Relaxed structures from a DFT study of the Σ53 (6-41)[11-2] symmetric tilt grain boundary in bcc Ta

They can include metastable forms and reference structures, such as a clean host or a free molecule. Learned potentials proposed many of the starting structures, and made any amorphous part.

One form of the boundary (Ta112), relaxed in r2SCAN:
112
Lattice="8.0951 0 0 -1.3492 9.8222 0 0 0 25.8285" pbc="T T T"
Ta 7.108 5.685 0.037
Ta 1.703 6.646 0.332
Ta 4.374 7.575 0.553
Ta -1.034 8.43 0.687
Ta 1.648 9.421 1.113
Ta 5.735 0.51 1.23
Ta 0.48 1.359 1.412
Ta 3.248 2.414 1.613
Ta 5.855 3.272 1.859
Ta 0.372 4.159 2.06
Ta 5.667 5.981 2.577
Ta 2.905 5.233 2.654
Ta 0.251 6.952 2.683
Ta 2.982 8.036 3.053
Ta 5.785 8.727 3.086
Ta 7.291 1.686 3.794
Ta 4.553 0.827 3.906
Ta 1.962 2.55 3.853
Ta 0.332 9.561 4.237
Ta 4.723 3.787 4.378
Ta -0.547 4.319 4.816
Ta 4.144 6.672 5.129
Ta 6.786 6.946 5.154
Ta 1.386 7.033 5.21
Ta 5.619 9.41 5.726
Ta 2.239 4.503 5.763
Ta 3.404 2.036 6.344
Ta 6.099 2.109 6.288
Ta 0.764 1.764 6.365
Ta 2.841 9.239 6.694
Ta 0.003 8.704 7.118
Ta 5.047 4.648 7.256
Ta -0.171 5.744 7.594
Ta 5.334 7.463 7.642
Ta 2.568 6.597 7.702
Ta -0.403 3.128 8.44
Ta 2.403 3.818 8.407
Ta 7.613 0.324 8.834
Ta 4.961 2.041 8.814
Ta 2.285 1.07 8.919
Ta 3.739 9.069 9.445
Ta 1.127 8.181 9.638
Ta 6.614 7.326 9.885
Ta 3.847 6.267 10.085
Ta 1.006 5.42 10.267
Ta 6.362 4.51 10.385
Ta 3.678 3.518 10.81
Ta 0.99 2.664 10.942
Ta 6.415 1.735 11.166
Ta 3.726 0.773 11.462
Ta -0.35 9.721 11.59
Ta 5.043 8.772 11.863
Ta 2.369 7.822 12.096
Ta -0.354 6.91 12.315
Ta 5.068 5.96 12.55
Ta 2.365 5.013 12.82
Ta -0.363 4.137 12.951
Ta 5.043 3.177 13.246
Ta 2.372 2.247 13.467
Ta 7.78 1.392 13.601
Ta 5.098 0.402 14.027
Ta 1.011 9.312 14.144
Ta 6.265 8.463 14.326
Ta 3.497 7.408 14.528
Ta 0.891 6.55 14.774
Ta 6.374 5.663 14.974
Ta 1.079 3.841 15.492
Ta 6.495 2.87 15.597
Ta 3.841 4.59 15.568
Ta 0.961 1.095 16
Ta 3.763 1.786 15.967
Ta -0.545 8.136 16.708
Ta 4.784 7.272 16.767
Ta 2.193 8.995 16.82
Ta 6.414 0.261 17.151
Ta 2.023 6.035 17.293
Ta 7.293 5.503 17.73
Ta 2.602 3.151 18.044
Ta 5.36 2.79 18.124
Ta -0.04 2.876 18.068
Ta 1.127 0.412 18.64
Ta 4.507 5.32 18.678
Ta 0.647 7.713 19.202
Ta 3.342 7.786 19.258
Ta 5.982 8.059 19.279
Ta 3.905 0.584 19.609
Ta 6.743 1.119 20.032
Ta 1.699 5.175 20.171
Ta 6.917 4.078 20.508
Ta 1.412 2.359 20.557
Ta 4.178 3.225 20.616
Ta 4.343 6.004 21.321
Ta 7.149 6.694 21.354
Ta 1.784 7.782 21.728
Ta -0.867 9.498 21.748
Ta 4.461 8.752 21.833
Ta 3.007 0.753 22.359
Ta 5.619 1.641 22.552
Ta 0.132 2.496 22.799
Ta 2.899 3.555 23
Ta 5.74 4.403 23.181
Ta 0.384 5.313 23.299
Ta 3.068 6.305 23.724
Ta 5.756 7.158 23.856
Ta 0.331 8.087 24.08
Ta 3.02 9.049 24.377
Ta 7.096 0.101 24.505
Ta 1.703 1.05 24.778
Ta 4.376 2 25.011
Ta 7.1 2.912 25.229
Ta 1.678 3.862 25.464
Ta 4.381 4.81 25.734

One form of the boundary (Ta116), relaxed in r2SCAN:
116
Lattice="8.0951 0 0 -1.3492 9.8222 0 0 0 26.6281" pbc="T T T"
Ta 5.188 9.72 0.221
Ta 1.156 0.828 0.393
Ta 3.845 1.765 0.574
Ta 6.515 2.698 0.765
Ta 1.13 3.602 0.957
Ta 3.832 4.519 1.204
Ta 6.556 5.429 1.486
Ta 1.184 6.326 1.724
Ta 3.865 7.278 2.002
Ta 6.596 8.201 2.205
Ta 1.248 9.121 2.34
Ta 5.188 0.286 2.668
Ta 7.84 1.234 2.819
Ta 2.492 2.134 3.073
Ta 5.161 3.061 3.297
Ta -0.238 3.98 3.469
Ta 2.465 4.907 3.784
Ta 5.2 5.816 4.004
Ta -0.085 6.646 4.292
Ta 2.621 7.635 4.506
Ta 5.313 8.564 4.606
Ta -0.051 9.458 4.575
Ta 3.748 0.716 5.333
Ta 6.413 1.628 5.45
Ta 1.021 2.539 5.499
Ta 3.621 3.518 5.781
Ta 6.401 4.421 5.93
Ta 1.307 5.284 6.581
Ta 4.057 6.108 6.812
Ta 6.79 7.001 6.847
Ta 0.301 0.05 6.861
Ta 1.394 8.123 6.881
Ta 4.198 8.978 6.919
Ta 4.828 2.595 7.899
Ta -0.405 3.404 7.906
Ta 2.026 1.914 8.117
Ta 4.16 0.013 8.945
Ta 6.971 0.912 8.853
Ta 2.84 7.057 9.223
Ta 5.556 7.939 9.19
Ta 0.137 8.921 9.189
Ta 0.206 6.073 9.323
Ta 5.609 5.176 9.398
Ta 2.913 4.305 9.551
Ta 0.348 3.308 10.412
Ta 5.628 2.482 10.578
Ta 2.926 1.514 10.79
Ta 0.254 0.5 11.18
Ta 4.268 9.381 11.308
Ta 1.575 8.429 11.458
Ta 6.943 7.484 11.605
Ta 4.233 6.566 11.72
Ta 1.557 5.655 11.919
Ta 6.925 4.781 12.233
Ta 4.218 3.882 12.449
Ta 1.557 2.931 12.833
Ta 6.941 2.027 13.043
Ta 4.237 1.083 13.253
Ta 1.558 0.102 13.535
Ta 5.59 8.994 13.707
Ta 2.901 8.057 13.888
Ta 0.231 7.124 14.079
Ta 5.616 6.22 14.271
Ta 2.914 5.303 14.518
Ta 0.189 4.394 14.8
Ta 5.562 3.496 15.038
Ta 2.881 2.545 15.316
Ta 0.15 1.622 15.519
Ta 5.498 0.702 15.654
Ta 1.558 9.536 15.982
Ta -1.094 8.588 16.133
Ta 4.254 7.688 16.387
Ta 1.585 6.762 16.611
Ta 6.984 5.842 16.784
Ta 4.281 4.915 17.098
Ta 1.546 4.006 17.318
Ta 6.831 3.176 17.606
Ta 4.125 2.187 17.82
Ta 6.797 0.364 17.889
Ta 1.433 1.259 17.92
Ta 2.997 9.106 18.647
Ta 5.725 7.283 18.813
Ta 0.333 8.195 18.764
Ta 3.125 6.305 19.095
Ta 0.345 5.401 19.244
Ta 5.438 4.538 19.895
Ta 2.689 3.714 20.127
Ta 2.548 0.844 20.233
Ta 5.352 1.699 20.195
Ta -0.044 2.822 20.161
Ta 6.445 9.772 20.175
Ta 7.151 6.418 21.22
Ta 1.918 7.227 21.213
Ta 4.72 7.909 21.431
Ta -0.225 8.911 22.167
Ta 2.586 9.81 22.259
Ta 6.609 0.901 22.503
Ta 1.19 1.883 22.504
Ta 3.906 2.765 22.537
Ta 6.54 3.749 22.637
Ta 1.137 4.646 22.712
Ta 3.833 5.518 22.866
Ta 6.398 6.515 23.726
Ta 1.118 7.34 23.892
Ta 3.82 8.308 24.104
Ta 6.492 9.322 24.494
Ta 2.477 0.441 24.622
Ta 5.171 1.393 24.772
Ta -0.197 2.338 24.919
Ta 2.513 3.257 25.034
Ta 5.189 4.168 25.233
Ta -0.179 5.041 25.547
Ta 2.528 5.94 25.763
Ta 5.189 6.891 26.147
Ta -0.195 7.795 26.357
Ta 2.509 8.74 26.567

One form of the boundary (Ta112), relaxed in r2SCAN:
112
Lattice="8.0951 0 0 -1.3492 9.8222 0 0 0 25.7473" pbc="T T T"
Ta 7.081 6.733 0.111
Ta 1.669 7.668 0.346
Ta 4.369 8.596 0.505
Ta -1.019 9.519 0.707
Ta 3.025 0.646 0.994
Ta 5.733 1.566 1.202
Ta 0.359 2.48 1.443
Ta 3.018 3.429 1.787
Ta 5.679 4.343 1.933
Ta 0.294 5.256 2.252
Ta 2.977 6.162 2.453
Ta 5.718 7.091 2.571
Ta 0.31 8.041 2.772
Ta 3.014 8.983 2.95
Ta 7.093 0.075 3.191
Ta 1.727 1.047 3.499
Ta 4.457 1.922 3.741
Ta 7.186 2.84 3.766
Ta 1.623 3.845 4.503
Ta 4.313 4.717 4.661
Ta 7.006 5.666 4.803
Ta 1.55 6.658 4.919
Ta 4.272 7.491 4.918
Ta -1.154 8.507 5.155
Ta 1.67 9.453 5.401
Ta 6.004 0.354 5.892
Ta 0.661 1.382 6.126
Ta 6.278 3.095 6.124
Ta 3.431 2.303 6.174
Ta 5.434 6.613 7.224
Ta 0.085 7.536 7.217
Ta 2.681 5.531 7.274
Ta 2.951 8.299 7.293
Ta -0.074 4.781 7.555
Ta 4.972 3.961 8.186
Ta 2.172 2.975 8.359
Ta 4.941 1.11 8.52
Ta 7.586 2.062 8.498
Ta 2.269 0.182 8.669
Ta 6.366 9.082 8.837
Ta 1.139 7.157 9.583
Ta 3.882 8.083 9.61
Ta 6.534 6.236 9.743
Ta 3.758 5.303 10.121
Ta 1.008 4.416 10.303
Ta 6.412 3.476 10.566
Ta 3.718 2.527 10.747
Ta 1.001 1.597 10.885
Ta 6.39 0.684 11.081
Ta 2.323 9.594 11.384
Ta -0.327 8.659 11.521
Ta 5.137 7.704 11.879
Ta 2.399 6.789 12.09
Ta -0.31 5.882 12.294
Ta 5.088 4.929 12.612
Ta 2.377 4.019 12.804
Ta -0.335 3.089 12.985
Ta 5.077 2.154 13.219
Ta 2.377 1.227 13.379
Ta 7.765 0.303 13.58
Ta 3.721 9.177 13.867
Ta 1.013 8.257 14.076
Ta 6.387 7.342 14.317
Ta 3.728 6.393 14.661
Ta 1.067 5.48 14.807
Ta 6.452 4.566 15.125
Ta 3.769 3.66 15.327
Ta 1.028 2.732 15.445
Ta 6.436 1.781 15.646
Ta 3.732 0.839 15.824
Ta -0.347 9.748 16.064
Ta 5.019 8.775 16.373
Ta -0.44 6.982 16.639
Ta 2.289 7.9 16.614
Ta 5.123 5.977 17.377
Ta 2.433 5.105 17.535
Ta -0.26 4.156 17.677
Ta 2.474 2.331 17.792
Ta 5.196 3.165 17.792
Ta 7.9 1.315 18.029
Ta 5.076 0.37 18.275
Ta 0.742 9.468 18.766
Ta 0.467 6.728 18.998
Ta 3.315 7.519 19.047
Ta 6.085 8.44 19
Ta 6.661 2.287 20.091
Ta 1.312 3.209 20.098
Ta 4.065 4.292 20.148
Ta 3.795 1.523 20.167
Ta 6.82 5.041 20.428
Ta 1.774 5.861 21.06
Ta 4.574 6.848 21.233
Ta -0.84 7.76 21.372
Ta 1.805 8.712 21.394
Ta 4.477 9.64 21.542
Ta 0.38 0.74 21.71
Ta 2.864 1.739 22.484
Ta 5.607 2.665 22.457
Ta 0.212 3.586 22.616
Ta 2.988 4.519 22.994
Ta 5.738 5.406 23.177
Ta 0.334 6.346 23.44
Ta 3.028 7.295 23.62
Ta 5.745 8.226 23.759
Ta 0.356 9.138 23.955
Ta 4.423 0.229 24.258
Ta 7.073 1.163 24.395
Ta 1.608 2.119 24.753
Ta 4.347 3.034 24.964
Ta 7.056 3.94 25.168
Ta 1.657 4.893 25.486
Ta 4.369 5.803 25.677

One form of the boundary (Ta220), relaxed in r2SCAN:
220
Lattice="16.1902 0 0 -1.3492 9.8222 0 0 0 25.2716" pbc="T T T"
Ta 12.619 6.728 0.181
Ta 7.305 7.649 0.211
Ta -0.877 7.723 0.187
Ta 1.865 8.615 0.224
Ta 9.954 8.61 0.211
Ta 4.594 9.506 0.253
Ta 12.58 9.587 0.328
Ta 0.438 0.668 0.401
Ta 8.563 0.667 0.389
Ta 3.164 1.542 0.452
Ta 11.245 1.547 0.526
Ta 5.888 2.448 0.563
Ta 13.767 2.543 1.424
Ta 0.408 3.376 1.539
Ta 8.421 3.445 1.479
Ta 3.163 4.256 1.637
Ta 11.171 4.339 1.771
Ta 5.857 5.236 1.824
Ta 13.869 5.34 2.153
Ta 8.526 6.263 2.235
Ta 0.44 6.271 2.254
Ta 3.189 7.187 2.337
Ta 11.19 7.231 2.437
Ta 5.869 8.142 2.498
Ta 13.921 8.172 2.582
Ta 0.493 9.077 2.666
Ta 8.558 9.082 2.708
Ta 4.556 0.158 2.784
Ta 12.589 0.187 2.931
Ta 7.234 1.094 3.005
Ta 15.318 1.053 3.202
Ta 1.89 1.94 3.311
Ta 9.896 1.975 3.394
Ta 4.601 2.858 3.485
Ta 12.544 2.931 3.816
Ta 7.214 3.849 3.906
Ta 15.289 3.821 4
Ta 1.838 4.728 4.125
Ta 9.876 4.782 4.226
Ta 4.54 5.671 4.301
Ta 12.544 5.732 4.496
Ta -0.91 6.647 4.634
Ta 7.195 6.659 4.604
Ta 1.843 7.551 4.748
Ta 9.862 7.612 4.877
Ta 4.543 8.488 4.96
Ta 12.56 8.539 5.045
Ta -0.864 9.418 5.192
Ta 7.21 9.447 5.228
Ta 3.236 0.485 5.361
Ta 11.235 0.56 5.518
Ta 5.927 1.436 5.624
Ta 13.958 1.456 5.754
Ta 0.543 2.331 5.882
Ta 8.615 2.363 5.9
Ta 3.304 3.234 5.982
Ta 11.218 3.343 6.308
Ta 5.877 4.267 6.352
Ta 13.904 4.255 6.485
Ta 0.44 5.177 6.57
Ta 8.537 5.198 6.716
Ta 3.204 6.084 6.799
Ta 11.192 6.125 6.942
Ta 5.851 7.037 7.047
Ta 13.908 7.04 7.066
Ta 0.478 7.939 7.182
Ta 8.481 8.006 7.389
Ta 3.204 8.872 7.479
Ta 11.195 8.918 7.571
Ta 13.976 9.786 7.712
Ta 5.966 9.747 7.821
Ta 1.974 0.778 7.949
Ta 10.011 0.909 8.101
Ta 4.662 1.763 8.148
Ta 12.724 1.835 8.224
Ta 7.34 2.723 8.197
Ta 2.029 3.575 8.237
Ta 15.468 2.703 8.288
Ta 9.794 3.781 8.983
Ta 4.419 4.677 9.048
Ta 12.478 4.709 9.1
Ta 7.059 5.608 9.152
Ta 15.202 5.62 9.151
Ta 1.763 6.514 9.201
Ta 9.628 6.59 9.413
Ta 4.395 7.504 9.518
Ta 12.382 7.492 9.482
Ta -0.965 8.417 9.628
Ta 7.339 8.373 10.186
Ta 2.046 9.255 10.255
Ta 14.194 0.243 10.491
Ta 6.121 0.257 10.467
Ta 0.753 1.175 10.494
Ta 8.782 1.377 10.512
Ta 3.455 2.261 10.535
Ta 6.328 3.1 10.513
Ta 1.021 4.034 10.499
Ta 10.103 9.162 10.471
Ta 11.595 2.215 10.557
Ta 14.373 3.133 10.571
Ta 10.873 5.707 11.556
Ta 5.644 6.539 11.585
Ta 13.633 6.587 11.556
Ta 0.327 7.387 11.577
Ta 8.057 4.988 11.79
Ta 2.759 5.874 11.765
Ta 4.94 4.02 12.516
Ta -0.4 4.896 12.485
Ta 10.194 3.088 12.584
Ta 12.954 3.985 12.558
Ta 4.887 1.212 12.847
Ta 15.718 2.099 12.823
Ta 7.536 2.173 12.847
Ta 2.222 3.094 12.817
Ta 10.247 0.316 12.889
Ta 12.976 1.207 12.86
Ta 2.261 0.235 12.964
Ta 6.278 9.155 13.025
Ta 14.403 9.154 13.037
Ta 11.677 8.28 13.088
Ta 8.953 7.374 13.198
Ta 3.596 8.275 13.162
Ta 6.42 6.377 14.115
Ta 1.074 7.279 14.06
Ta 14.433 6.447 14.175
Ta 11.678 5.566 14.272
Ta 3.67 5.483 14.406
Ta 8.984 4.586 14.46
Ta 0.972 4.482 14.789
Ta 6.315 3.559 14.871
Ta 14.401 3.552 14.89
Ta 11.652 2.635 14.973
Ta 8.972 1.68 15.134
Ta 3.651 2.591 15.073
Ta 0.92 1.65 15.218
Ta 6.283 0.74 15.344
Ta 14.348 0.745 15.302
Ta 10.285 9.664 15.42
Ta 7.607 8.728 15.64
Ta 2.252 9.635 15.567
Ta -0.477 8.769 15.838
Ta 12.951 7.882 15.947
Ta 4.945 7.848 16.03
Ta 10.24 6.964 16.121
Ta 7.627 5.973 16.542
Ta 2.297 6.891 16.452
Ta -0.448 6.001 16.636
Ta 13.003 5.094 16.76
Ta 10.301 4.151 16.937
Ta 4.965 5.041 16.862
Ta 2.297 4.09 17.132
Ta 7.646 3.163 17.24
Ta 15.751 3.175 17.269
Ta 12.998 2.271 17.384
Ta 4.979 2.211 17.513
Ta 10.298 1.334 17.596
Ta 2.281 1.283 17.681
Ta 15.705 0.404 17.828
Ta 7.631 0.375 17.864
Ta 11.605 9.337 17.997
Ta 3.606 9.262 18.154
Ta 8.915 8.386 18.259
Ta 0.883 8.366 18.39
Ta 6.226 7.46 18.536
Ta 14.298 7.491 18.518
Ta 11.537 6.588 18.618
Ta 3.623 6.48 18.943
Ta 8.964 5.555 18.988
Ta 0.937 5.568 19.12
Ta 14.401 4.645 19.206
Ta 11.637 3.738 19.435
Ta 6.304 4.625 19.351
Ta 3.649 3.698 19.577
Ta 0.933 2.782 19.702
Ta 8.99 2.785 19.682
Ta 14.363 1.883 19.818
Ta 6.36 1.816 20.025
Ta 11.637 0.95 20.115
Ta 3.646 0.904 20.207
Ta 0.865 0.036 20.348
Ta 8.875 0.075 20.457
Ta 12.867 9.044 20.585
Ta 4.83 8.913 20.736
Ta 7.501 7.099 20.833
Ta 10.179 8.059 20.784
Ta 12.812 6.247 20.872
Ta -0.627 7.119 20.924
Ta 2.117 7.987 20.86
Ta 5.047 6.042 21.618
Ta 2.363 5.113 21.735
Ta 10.422 5.145 21.684
Ta 13.078 3.308 21.837
Ta -0.361 4.203 21.787
Ta 7.782 4.214 21.788
Ta 5.213 3.232 22.049
Ta 2.459 2.33 22.118
Ta 10.446 2.318 22.154
Ta 15.806 1.405 22.264
Ta 7.502 1.45 22.821
Ta 12.795 0.567 22.891
Ta 4.738 0.66 23.106
Ta 13.82 5.789 23.134
Ta 8.514 6.722 23.149
Ta 6.059 8.445 23.148
Ta 14.088 8.648 23.13
Ta 0.647 9.579 23.127
Ta 8.72 9.565 23.103
Ta 0.468 6.69 23.207
Ta 3.246 7.607 23.193
Ta 11.386 7.561 23.171
Ta 14.514 2.436 24.213
Ta 1.208 3.235 24.192
Ta 9.197 3.283 24.221
Ta 3.968 4.115 24.192
Ta 12.082 3.948 24.401
Ta 6.784 4.834 24.426
Ta 15.241 4.926 25.121
Ta 1.887 5.837 25.194
Ta 9.901 5.802 25.151
Ta 4.647 6.734 25.22

The cleaved cell (Ta112, net moment 0.9 μB), relaxed in r2SCAN:
112
Lattice="8.0951 0 0 -1.3492 9.8222 0 0 0 38.8285" pbc="T T F"
Ta 2.373 2.718 7.036
Ta 7.808 1.858 7.119
Ta 5.008 0.997 7.386
Ta 2.3 0.067 7.498
Ta 6.343 8.992 7.71
Ta 3.687 8.072 7.93
Ta 1.031 7.147 8.12
Ta 6.427 6.256 8.302
Ta 3.706 5.273 8.525
Ta 0.966 4.313 8.721
Ta 6.37 3.411 8.915
Ta 3.67 2.458 9.285
Ta 0.98 1.544 9.479
Ta 6.39 0.613 9.685
Ta 2.336 9.486 9.906
Ta -0.372 8.56 10.114
Ta 5.021 7.627 10.318
Ta 2.331 6.701 10.541
Ta -0.362 5.784 10.733
Ta 5.047 4.881 10.968
Ta 2.335 3.954 11.265
Ta -0.371 3.031 11.462
Ta 5.039 2.094 11.728
Ta 2.332 1.15 11.965
Ta 7.715 0.25 12.149
Ta 3.678 9.126 12.395
Ta 0.978 8.182 12.608
Ta 6.374 7.278 12.798
Ta 3.674 6.331 13.048
Ta 0.961 5.412 13.274
Ta 6.352 4.495 13.467
Ta 3.685 3.562 13.758
Ta 1.009 2.663 13.946
Ta 6.375 1.723 14.197
Ta 3.685 0.789 14.461
Ta -0.385 9.677 14.628
Ta 4.989 8.752 14.862
Ta 2.302 7.819 15.089
Ta -0.405 6.907 15.301
Ta 5.004 5.964 15.53
Ta 2.332 5.013 15.829
Ta -0.375 4.131 15.961
Ta 5.012 3.187 16.254
Ta 2.362 2.256 16.466
Ta 7.748 1.393 16.614
Ta 5.048 0.416 17.006
Ta 0.968 9.309 17.154
Ta 6.219 8.485 17.334
Ta 3.455 7.421 17.529
Ta 0.853 6.554 17.782
Ta 6.338 5.69 17.917
Ta 1.051 3.836 18.509
Ta 6.458 2.89 18.624
Ta 3.879 4.575 18.682
Ta 3.73 1.776 18.948
Ta 0.908 1.083 19.011
Ta -0.604 8.107 19.711
Ta 4.719 7.237 19.791
Ta 2.125 8.989 19.858
Ta 6.369 0.229 20.167
Ta 1.945 5.99 20.302
Ta 7.1 5.406 20.629
Ta -0.096 2.854 21.085
Ta 2.554 3.058 21.061
Ta 5.291 2.737 21.159
Ta 1.046 0.367 21.649
Ta 4.395 5.271 21.735
Ta 0.553 7.638 22.197
Ta 3.258 7.75 22.274
Ta 5.907 8 22.297
Ta 3.787 0.503 22.715
Ta 6.683 1.089 23.057
Ta 1.625 5.133 23.173
Ta 6.846 4.051 23.516
Ta 1.331 2.341 23.587
Ta 4.113 3.18 23.658
Ta 4.259 5.983 24.356
Ta 7.081 6.669 24.395
Ta 1.708 7.774 24.722
Ta -0.896 9.476 24.708
Ta 4.396 8.74 24.853
Ta 2.933 0.755 25.434
Ta 5.553 1.619 25.591
Ta 0.066 2.466 25.858
Ta 2.84 3.543 26.04
Ta 5.686 4.373 26.205
Ta 0.311 5.298 26.349
Ta 2.989 6.301 26.738
Ta 5.699 7.145 26.858
Ta 0.265 8.089 27.071
Ta 2.964 9.046 27.383
Ta 7.037 0.11 27.52
Ta 1.645 1.055 27.875
Ta 4.311 1.978 28.106
Ta 7.014 2.894 28.307
Ta 1.592 3.827 28.506
Ta 4.315 4.751 28.712
Ta 7.032 5.684 28.9
Ta 1.633 6.635 29.141
Ta 4.344 7.572 29.356
Ta -1.073 8.477 29.53
Ta 1.614 9.429 29.927
Ta 5.656 0.503 30.102
Ta 0.312 1.466 30.311
Ta 3.02 2.46 30.535
Ta 5.717 3.339 30.703
Ta 0.287 4.275 30.887
Ta 2.95 5.198 31.119
Ta 5.651 6.089 31.332
Ta 0.254 7.033 31.446
Ta 3.067 7.866 31.719
Ta 5.726 8.739 31.793

The cleaved cell (Ta112), relaxed in r2SCAN:
112
Lattice="8.0951 0 0 -1.3492 9.8222 0 0 0 38.8285" pbc="T T F"
Ta 1.059 4.187 6.912
Ta 3.71 2.49 7.239
Ta 1.151 1.482 7.297
Ta 6.427 0.664 7.615
Ta 2.419 9.544 7.726
Ta -0.289 8.621 7.925
Ta 5.119 7.729 8.108
Ta 2.436 6.733 8.312
Ta -0.272 5.896 8.562
Ta 5.148 4.929 8.734
Ta -0.359 3.073 9.086
Ta 2.427 3.957 9.096
Ta 5.06 2.092 9.501
Ta 2.402 1.157 9.708
Ta 7.788 0.245 9.912
Ta 3.755 9.118 10.125
Ta 1.065 8.198 10.349
Ta 6.439 7.287 10.547
Ta 3.758 6.358 10.785
Ta 1.03 5.435 11.06
Ta 6.427 4.527 11.212
Ta 3.753 3.579 11.53
Ta 1.051 2.673 11.707
Ta 6.448 1.74 11.939
Ta 3.748 0.774 12.218
Ta -0.316 9.691 12.382
Ta 5.066 8.762 12.61
Ta 2.377 7.822 12.832
Ta -0.338 6.915 13.05
Ta 5.081 5.96 13.278
Ta 2.386 5.019 13.561
Ta -0.33 4.15 13.72
Ta 5.081 3.181 14.007
Ta 2.434 2.272 14.208
Ta 7.815 1.392 14.356
Ta 5.129 0.406 14.78
Ta 1.042 9.314 14.895
Ta 6.299 8.463 15.087
Ta 3.534 7.413 15.264
Ta 0.916 6.558 15.533
Ta 6.406 5.679 15.735
Ta 1.126 3.857 16.242
Ta 6.542 2.888 16.349
Ta 3.884 4.605 16.321
Ta 0.996 1.104 16.746
Ta 3.803 1.798 16.716
Ta 4.809 7.288 17.519
Ta -0.508 8.152 17.465
Ta 2.227 9.004 17.565
Ta 6.451 0.278 17.913
Ta 2.06 6.057 18.05
Ta 7.327 5.515 18.481
Ta 0.003 2.891 18.813
Ta 2.643 3.175 18.795
Ta 5.402 2.821 18.874
Ta 1.172 0.433 19.385
Ta 4.545 5.344 19.444
Ta 0.68 7.732 19.955
Ta 3.376 7.802 20.015
Ta 6.016 8.086 20.034
Ta 3.954 0.604 20.348
Ta 6.782 1.146 20.779
Ta 1.729 5.189 20.915
Ta 1.436 2.376 21.309
Ta 6.949 4.092 21.264
Ta 4.214 3.24 21.364
Ta 4.369 6.015 22.082
Ta -0.919 6.709 22.113
Ta 1.82 7.799 22.479
Ta -0.838 9.516 22.508
Ta 4.499 8.768 22.586
Ta 3.033 0.768 23.094
Ta 5.638 1.647 23.296
Ta 0.161 2.502 23.564
Ta 2.926 3.552 23.741
Ta 5.764 4.403 23.933
Ta 0.407 5.317 24.048
Ta 3.092 6.304 24.472
Ta 5.807 7.183 24.621
Ta 0.359 8.092 24.821
Ta 3.043 9.061 25.108
Ta 7.108 0.108 25.268
Ta 1.708 1.049 25.55
Ta 4.384 2.004 25.779
Ta 7.1 2.911 25.997
Ta 1.693 3.851 26.218
Ta 4.406 4.78 26.447
Ta 7.121 5.686 26.61
Ta 1.726 6.651 26.889
Ta 4.423 7.584 27.122
Ta -0.969 8.49 27.299
Ta 1.705 9.439 27.617
Ta 5.752 0.524 27.768
Ta 0.385 1.447 28.044
Ta 3.066 2.376 28.282
Ta 5.787 3.287 28.48
Ta 0.382 4.207 28.704
Ta 3.066 5.156 28.917
Ta 5.775 6.068 29.121
Ta 0.338 7.003 29.328
Ta 3.014 7.984 29.743
Ta 5.8 8.868 29.732
Ta 1.775 0.017 30.094
Ta 4.45 0.985 30.267
Ta 7.158 1.822 30.516
Ta 1.746 2.818 30.72
Ta 4.433 3.71 30.904
Ta 7.141 4.633 31.103
Ta 1.704 5.576 31.213
Ta 4.524 6.393 31.531
Ta -1.013 7.401 31.589
Ta 4.432 9.098 31.917
